Relaxed structures from a DFT study of the reaction C (second layer) + Ge (top layer) → C (top layer) + Ge (second layer) (direct exchange between the top two layers; the two bonded atoms swap places directly, with no adatom or vacancy to help) on clean Ge(001)-2×1

They can include metastable forms and reference structures, such as a clean host or a free molecule. Learned potentials proposed many of the starting structures, and made any amorphous part.

A slab (CGe111H32), relaxed in r2SCAN+rVV10 with the first 64 atoms held:
144
Lattice="16.001 0 0 0 16.001 0 0 0 22.5" pbc="T T F"
H 2 0.829 6
H 6 0.829 6
H 10.001 0.829 6
H 14.001 0.829 6
H 2 3.171 6
H 6 3.171 6
H 10.001 3.171 6
H 14.001 3.171 6
H 2 4.829 6
H 6 4.829 6
H 10.001 4.829 6
H 14.001 4.829 6
H 2 7.171 6
H 6 7.171 6
H 10.001 7.171 6
H 14.001 7.171 6
H 2 8.83 6
H 6 8.83 6
H 10.001 8.83 6
H 14.001 8.83 6
H 2 11.172 6
H 6 11.172 6
H 10.001 11.172 6
H 14.001 11.172 6
H 2 12.83 6
H 6 12.83 6
H 10.001 12.83 6
H 14.001 12.83 6
H 2 15.172 6
H 6 15.172 6
H 10.001 15.172 6
H 14.001 15.172 6
Ge 2 2 7
Ge 6 2 7
Ge 10.001 2 7
Ge 14.001 2 7
Ge 2 6 7
Ge 6 6 7
Ge 10.001 6 7
Ge 14.001 6 7
Ge 2 10.001 7
Ge 6 10.001 7
Ge 10.001 10.001 7
Ge 14.001 10.001 7
Ge 2 14.001 7
Ge 6 14.001 7
Ge 10.001 14.001 7
Ge 14.001 14.001 7
Ge 0 2 8.414
Ge 4 2 8.414
Ge 8.001 2 8.414
Ge 12.001 2 8.414
Ge 0 6 8.414
Ge 4 6 8.414
Ge 8.001 6 8.414
Ge 12.001 6 8.414
Ge 0 10.001 8.414
Ge 4 10.001 8.414
Ge 8.001 10.001 8.414
Ge 12.001 10.001 8.414
Ge 0 14.001 8.414
Ge 4 14.001 8.414
Ge 8.001 14.001 8.414
Ge 12.001 14.001 8.414
Ge 4.053 -0.001 9.816
Ge 12.064 -0.001 9.825
Ge 15.978 0.001 9.828
Ge 4.036 4.017 9.841
Ge 7.924 3.991 9.799
Ge 12.004 4.007 9.84
Ge 15.949 4.006 9.826
Ge 0.008 7.998 9.828
Ge 4.085 7.992 9.826
Ge 8.002 8.005 9.813
Ge 12.069 7.991 9.827
Ge 3.997 12.007 9.816
Ge 7.928 12.002 9.818
Ge 12 11.994 9.835
Ge 15.92 12.001 9.828
Ge 7.982 15.998 9.82
Ge 2.025 0.006 11.14
Ge 9.926 3.936 11.135
Ge 10.034 7.927 11.149
Ge 1.954 12.009 11.139
Ge 10.027 15.946 11.136
Ge 1.984 4.016 11.151
Ge 2.061 7.998 11.152
Ge 9.947 11.956 11.154
Ge 6.019 0.003 11.308
Ge 14.022 0.009 11.344
Ge 13.977 4.003 11.326
Ge 6.066 8.001 11.325
Ge 14.045 8.012 11.319
Ge 5.954 12.033 11.306
Ge 13.954 11.996 11.349
Ge 6.015 4.042 11.352
Ge 9.983 1.934 12.529
Ge 2 2.007 12.525
Ge 9.964 9.933 12.529
Ge 1.984 10.009 12.524
Ge 1.987 14.008 12.531
Ge 9.983 13.955 12.539
Ge 9.836 5.909 12.564
Ge 2.118 6.006 12.566
Ge 5.986 2.005 12.744
Ge 5.959 10.03 12.729
Ge 13.995 2.02 12.806
Ge 6.345 6.044 12.844
Ge 14.028 6.014 12.764
Ge 13.975 9.986 12.814
Ge 5.991 14.022 12.784
Ge 13.983 14.006 12.803
C 8.185 6.089 13.782
Ge 3.918 1.898 14.099
Ge 11.881 1.917 14.125
Ge 0.097 2.148 14.128
Ge 8.031 2.296 14.085
Ge 0.137 5.882 14.127
Ge 11.908 6.132 14.085
Ge 3.905 9.905 14.102
Ge 11.853 9.853 14.134
Ge 0.084 10.124 14.131
Ge 8.001 10.098 14.09
Ge 0.077 13.878 14.132
Ge 8.08 13.947 14.122
Ge 3.905 14.159 14.12
Ge 11.892 14.153 14.142
Ge 4.125 6.16 14.16
Ge 8.801 7.809 14.609
Ge 0.984 0.011 14.906
Ge 8.95 0.162 14.902
Ge 3.103 4.058 14.896
Ge 10.95 4.082 14.859
Ge 1.028 8.004 14.913
Ge 3.009 12.029 14.905
Ge 10.986 12.009 14.897
Ge 8.418 4.564 15.299
Ge 3.378 0.034 15.727
Ge 11.338 0.052 15.732
Ge 0.697 4.017 15.734
Ge 11.149 7.924 15.662
Ge 3.431 8.035 15.728
Ge 0.62 12.003 15.74
Ge 8.594 11.995 15.721

A slab (CGe111H32), relaxed in r2SCAN+rVV10 with the first 64 atoms held:
144
Lattice="16.001 0 0 0 16.001 0 0 0 22.5" pbc="T T F"
H 2 0.829 6
H 6 0.829 6
H 10.001 0.829 6
H 14.001 0.829 6
H 2 3.171 6
H 6 3.171 6
H 10.001 3.171 6
H 14.001 3.171 6
H 2 4.829 6
H 6 4.829 6
H 10.001 4.829 6
H 14.001 4.829 6
H 2 7.171 6
H 6 7.171 6
H 10.001 7.171 6
H 14.001 7.171 6
H 2 8.83 6
H 6 8.83 6
H 10.001 8.83 6
H 14.001 8.83 6
H 2 11.172 6
H 6 11.172 6
H 10.001 11.172 6
H 14.001 11.172 6
H 2 12.83 6
H 6 12.83 6
H 10.001 12.83 6
H 14.001 12.83 6
H 2 15.172 6
H 6 15.172 6
H 10.001 15.172 6
H 14.001 15.172 6
Ge 2 2 7
Ge 6 2 7
Ge 10.001 2 7
Ge 14.001 2 7
Ge 2 6 7
Ge 6 6 7
Ge 10.001 6 7
Ge 14.001 6 7
Ge 2 10.001 7
Ge 6 10.001 7
Ge 10.001 10.001 7
Ge 14.001 10.001 7
Ge 2 14.001 7
Ge 6 14.001 7
Ge 10.001 14.001 7
Ge 14.001 14.001 7
Ge 0 2 8.414
Ge 4 2 8.414
Ge 8.001 2 8.414
Ge 12.001 2 8.414
Ge 0 6 8.414
Ge 4 6 8.414
Ge 8.001 6 8.414
Ge 12.001 6 8.414
Ge 0 10.001 8.414
Ge 4 10.001 8.414
Ge 8.001 10.001 8.414
Ge 12.001 10.001 8.414
Ge 0 14.001 8.414
Ge 4 14.001 8.414
Ge 8.001 14.001 8.414
Ge 12.001 14.001 8.414
Ge 4.023 0 9.831
Ge 7.947 0 9.829
Ge 12.012 0 9.831
Ge 15.941 0 9.824
Ge 4.074 4.007 9.835
Ge 7.975 3.994 9.809
Ge 12.079 3.996 9.813
Ge 15.984 4.005 9.833
Ge 3.995 8 9.816
Ge 7.948 8.001 9.82
Ge 12.01 8 9.823
Ge 15.927 8.001 9.83
Ge 4.073 11.994 9.834
Ge 7.976 12.008 9.81
Ge 12.079 12.004 9.813
Ge 15.984 11.997 9.833
Ge 1.973 0.001 11.144
Ge 10.029 3.943 11.084
Ge 2.035 4.004 11.146
Ge 1.958 8.001 11.15
Ge 2.035 12.001 11.146
Ge 10.029 12.057 11.085
Ge 9.97 -0.001 11.168
Ge 9.972 8.001 11.152
Ge 5.986 -0.001 11.341
Ge 13.974 -0.001 11.331
Ge 14.025 4.013 11.35
Ge 5.961 7.999 11.295
Ge 13.957 8.001 11.344
Ge 6.049 4.015 11.355
Ge 6.049 11.984 11.355
Ge 14.025 11.987 11.351
Ge 10.019 5.922 12.449
Ge 2.005 2.002 12.532
Ge 10.011 2.005 12.536
Ge 1.999 6.002 12.542
Ge 1.999 10.003 12.538
Ge 10.015 10.079 12.451
Ge 2.006 14.003 12.536
Ge 10.01 13.995 12.538
Ge 6.017 2.007 12.804
Ge 14.002 2.001 12.794
Ge 13.968 6.015 12.831
Ge 6.014 6.051 12.804
Ge 6.012 9.947 12.805
Ge 13.966 9.985 12.834
Ge 6.018 13.99 12.802
Ge 14.001 14 12.794
Ge 0.093 1.87 14.127
Ge 8.115 1.947 14.135
Ge 3.919 2.129 14.125
Ge 11.918 2.144 14.134
Ge 11.83 5.849 14.131
Ge 3.918 5.879 14.139
Ge 0.08 6.13 14.141
Ge 8.161 6.278 14.085
Ge 8.157 9.718 14.091
Ge 0.081 9.868 14.139
Ge 3.915 10.118 14.135
Ge 11.827 10.156 14.133
Ge 3.923 13.867 14.128
Ge 11.918 13.858 14.135
Ge 8.115 14.044 14.135
Ge 0.091 14.128 14.128
C 8.937 7.998 14.609
Ge 10.81 8.001 14.825
Ge 11.016 0.001 14.885
Ge 0.988 4 14.918
Ge 3.001 7.998 14.929
Ge 0.989 11.997 14.917
Ge 3.023 15.998 14.912
Ge 9.003 4.113 15.003
Ge 8.998 11.881 15.011
Ge 0.632 -0.001 15.74
Ge 3.383 3.997 15.741
Ge 3.383 11.998 15.742
Ge 8.639 15.997 15.715
Ge 11.414 4.002 15.782
Ge 0.616 7.999 15.755
Ge 11.412 12.001 15.785

A slab (CGe111H32), relaxed in r2SCAN+rVV10 with the first 64 atoms held:
144
Lattice="16.001 0 0 0 16.001 0 0 0 22.5" pbc="T T F"
H 2 0.829 6
H 6 0.829 6
H 10.001 0.829 6
H 14.001 0.829 6
H 2 3.171 6
H 6 3.171 6
H 10.001 3.171 6
H 14.001 3.171 6
H 2 4.829 6
H 6 4.829 6
H 10.001 4.829 6
H 14.001 4.829 6
H 2 7.171 6
H 6 7.171 6
H 10.001 7.171 6
H 14.001 7.171 6
H 2 8.83 6
H 6 8.83 6
H 10.001 8.83 6
H 14.001 8.83 6
H 2 11.172 6
H 6 11.172 6
H 10.001 11.172 6
H 14.001 11.172 6
H 2 12.83 6
H 6 12.83 6
H 10.001 12.83 6
H 14.001 12.83 6
H 2 15.172 6
H 6 15.172 6
H 10.001 15.172 6
H 14.001 15.172 6
Ge 2 2 7
Ge 6 2 7
Ge 10.001 2 7
Ge 14.001 2 7
Ge 2 6 7
Ge 6 6 7
Ge 10.001 6 7
Ge 14.001 6 7
Ge 2 10.001 7
Ge 6 10.001 7
Ge 10.001 10.001 7
Ge 14.001 10.001 7
Ge 2 14.001 7
Ge 6 14.001 7
Ge 10.001 14.001 7
Ge 14.001 14.001 7
Ge 0 2 8.414
Ge 4 2 8.414
Ge 8.001 2 8.414
Ge 12.001 2 8.414
Ge 0 6 8.414
Ge 4 6 8.414
Ge 8.001 6 8.414
Ge 12.001 6 8.414
Ge 0 10.001 8.414
Ge 4 10.001 8.414
Ge 8.001 10.001 8.414
Ge 12.001 10.001 8.414
Ge 0 14.001 8.414
Ge 4 14.001 8.414
Ge 8.001 14.001 8.414
Ge 12.001 14.001 8.414
Ge 4.032 0.006 9.84
Ge 15.942 0.001 9.828
Ge 4.054 4 9.814
Ge 7.982 4 9.815
Ge 12.051 4 9.809
Ge 15.991 4.001 9.828
Ge 4.032 7.993 9.84
Ge 7.931 8.008 9.816
Ge 12.02 8.008 9.814
Ge 15.942 7.999 9.828
Ge 4.066 12.001 9.827
Ge 7.992 12.001 9.831
Ge 12.054 12 9.834
Ge 15.984 12.001 9.831
Ge 7.931 15.994 9.817
Ge 12.019 15.993 9.814
Ge 1.974 0.001 11.146
Ge 10.029 4 11.122
Ge 1.975 7.999 11.146
Ge 9.971 8.05 11.108
Ge 2.032 12.001 11.146
Ge 9.971 15.95 11.11
Ge 2.034 4.001 11.152
Ge 10.028 12.001 11.174
Ge 6.013 4 11.308
Ge 14.015 4.001 11.312
Ge 13.965 8.005 11.334
Ge 6.036 12.001 11.339
Ge 14.021 12.001 11.341
Ge 13.965 15.998 11.333
Ge 5.995 0.031 11.367
Ge 5.995 7.97 11.367
Ge 9.945 1.957 12.432
Ge 9.945 6.044 12.432
Ge 2.002 1.998 12.54
Ge 2.002 6.003 12.542
Ge 1.999 10 12.533
Ge 1.999 14.002 12.536
Ge 9.982 9.998 12.556
Ge 9.983 14.002 12.559
Ge 14.012 2.016 12.785
Ge 6.047 2.056 12.831
Ge 6.048 5.944 12.829
Ge 14.011 5.986 12.784
Ge 6 9.992 12.799
Ge 13.996 9.998 12.81
Ge 6 14.009 12.798
Ge 13.995 14.005 12.808
Ge 11.856 1.966 14.028
Ge 11.855 6.038 14.029
Ge 0.09 1.869 14.14
Ge 3.925 2.143 14.132
Ge 8.195 2.182 14.133
Ge 8.195 5.82 14.134
Ge 3.927 5.858 14.132
Ge 0.089 6.129 14.141
Ge 0.091 9.868 14.134
Ge 3.91 10.126 14.129
Ge 3.911 13.876 14.13
Ge 0.089 14.131 14.135
Ge 8.073 9.818 14.159
Ge 11.903 10.152 14.155
Ge 11.904 13.85 14.156
Ge 8.072 14.182 14.161
C 8.876 4.001 14.584
Ge 10.734 4.002 14.803
Ge 3.025 0.012 14.916
Ge 0.989 3.999 14.924
Ge 3.025 7.989 14.917
Ge 10.898 8.081 14.946
Ge 0.989 12 14.918
Ge 8.971 12.001 14.937
Ge 10.899 15.924 14.944
Ge 8.541 0.164 15.74
Ge 8.541 7.837 15.742
Ge 3.379 12.001 15.742
Ge 3.369 4.001 15.752
Ge 0.631 8.001 15.751
Ge 11.359 12.001 15.767
Ge 0.63 15.999 15.751

A slab (CGe111H32), relaxed in r2SCAN+rVV10 with the first 64 atoms held:
144
Lattice="16.001 0 0 0 16.001 0 0 0 22.5" pbc="T T F"
H 2 0.829 6
H 6 0.829 6
H 10.001 0.829 6
H 14.001 0.829 6
H 2 3.171 6
H 6 3.171 6
H 10.001 3.171 6
H 14.001 3.171 6
H 2 4.829 6
H 6 4.829 6
H 10.001 4.829 6
H 14.001 4.829 6
H 2 7.171 6
H 6 7.171 6
H 10.001 7.171 6
H 14.001 7.171 6
H 2 8.83 6
H 6 8.83 6
H 10.001 8.83 6
H 14.001 8.83 6
H 2 11.172 6
H 6 11.172 6
H 10.001 11.172 6
H 14.001 11.172 6
H 2 12.83 6
H 6 12.83 6
H 10.001 12.83 6
H 14.001 12.83 6
H 2 15.172 6
H 6 15.172 6
H 10.001 15.172 6
H 14.001 15.172 6
Ge 2 2 7
Ge 6 2 7
Ge 10.001 2 7
Ge 14.001 2 7
Ge 2 6 7
Ge 6 6 7
Ge 10.001 6 7
Ge 14.001 6 7
Ge 2 10.001 7
Ge 6 10.001 7
Ge 10.001 10.001 7
Ge 14.001 10.001 7
Ge 2 14.001 7
Ge 6 14.001 7
Ge 10.001 14.001 7
Ge 14.001 14.001 7
Ge 0 2 8.414
Ge 4 2 8.414
Ge 8.001 2 8.414
Ge 12.001 2 8.414
Ge 0 6 8.414
Ge 4 6 8.414
Ge 8.001 6 8.414
Ge 12.001 6 8.414
Ge 0 10.001 8.414
Ge 4 10.001 8.414
Ge 8.001 10.001 8.414
Ge 12.001 10.001 8.414
Ge 0 14.001 8.414
Ge 4 14.001 8.414
Ge 8.001 14.001 8.414
Ge 12.001 14.001 8.414
Ge 7.928 -0.001 9.818
Ge 12.001 0.006 9.835
Ge 15.92 0 9.828
Ge 0.009 4.004 9.828
Ge 4.085 4.008 9.826
Ge 8.004 3.998 9.814
Ge 12.072 4.009 9.827
Ge 4.036 7.982 9.841
Ge 7.924 8.01 9.799
Ge 12.004 7.994 9.841
Ge 15.949 7.995 9.826
Ge 4.052 12.002 9.816
Ge 7.983 12.006 9.819
Ge 12.064 12.001 9.825
Ge 15.978 12 9.828
Ge 3.997 15.995 9.816
Ge 10.038 4.082 11.149
Ge 9.925 8.072 11.136
Ge 2.025 11.998 11.141
Ge 10.028 12.065 11.136
Ge 1.954 15.996 11.139
Ge 9.946 0.05 11.154
Ge 2.062 4.006 11.153
Ge 1.984 7.985 11.152
Ge 13.954 0.003 11.349
Ge 6.067 3.997 11.325
Ge 14.047 3.986 11.32
Ge 13.978 7.995 11.326
Ge 6.019 11.995 11.307
Ge 14.022 11.989 11.344
Ge 5.953 15.966 11.305
Ge 6.015 7.957 11.352
Ge 1.985 1.995 12.523
Ge 9.966 2.076 12.528
Ge 2 9.996 12.523
Ge 9.983 10.078 12.527
Ge 1.987 13.998 12.534
Ge 9.983 14.055 12.546
Ge 2.118 5.997 12.57
Ge 9.838 6.1 12.571
Ge 5.96 1.967 12.729
Ge 5.986 9.993 12.745
Ge 13.975 2.011 12.816
Ge 6.345 5.953 12.842
Ge 14.031 5.984 12.765
Ge 13.996 9.977 12.807
Ge 5.991 13.977 12.782
Ge 13.983 13.993 12.803
C 8.184 5.903 13.78
Ge 0.086 1.87 14.133
Ge 8.001 1.895 14.089
Ge 3.905 2.09 14.101
Ge 11.851 2.135 14.131
Ge 11.916 5.855 14.094
Ge 0.139 6.112 14.131
Ge 8.031 9.697 14.083
Ge 0.099 9.846 14.128
Ge 3.916 10.096 14.096
Ge 11.878 10.073 14.117
Ge 3.908 13.837 14.121
Ge 11.895 13.84 14.148
Ge 8.077 14.048 14.123
Ge 0.077 14.117 14.134
Ge 4.127 5.835 14.163
Ge 8.803 4.182 14.602
Ge 1.029 3.989 14.917
Ge 3.103 7.936 14.898
Ge 10.954 7.905 14.857
Ge 8.951 11.83 14.898
Ge 0.985 11.983 14.906
Ge 3.01 15.965 14.905
Ge 10.985 15.981 14.9
Ge 8.42 7.431 15.296
Ge 8.59 -0.001 15.722
Ge 3.434 3.959 15.73
Ge 11.148 4.061 15.663
Ge 0.698 7.979 15.736
Ge 11.338 11.936 15.732
Ge 3.379 11.96 15.727
Ge 0.621 15.992 15.74
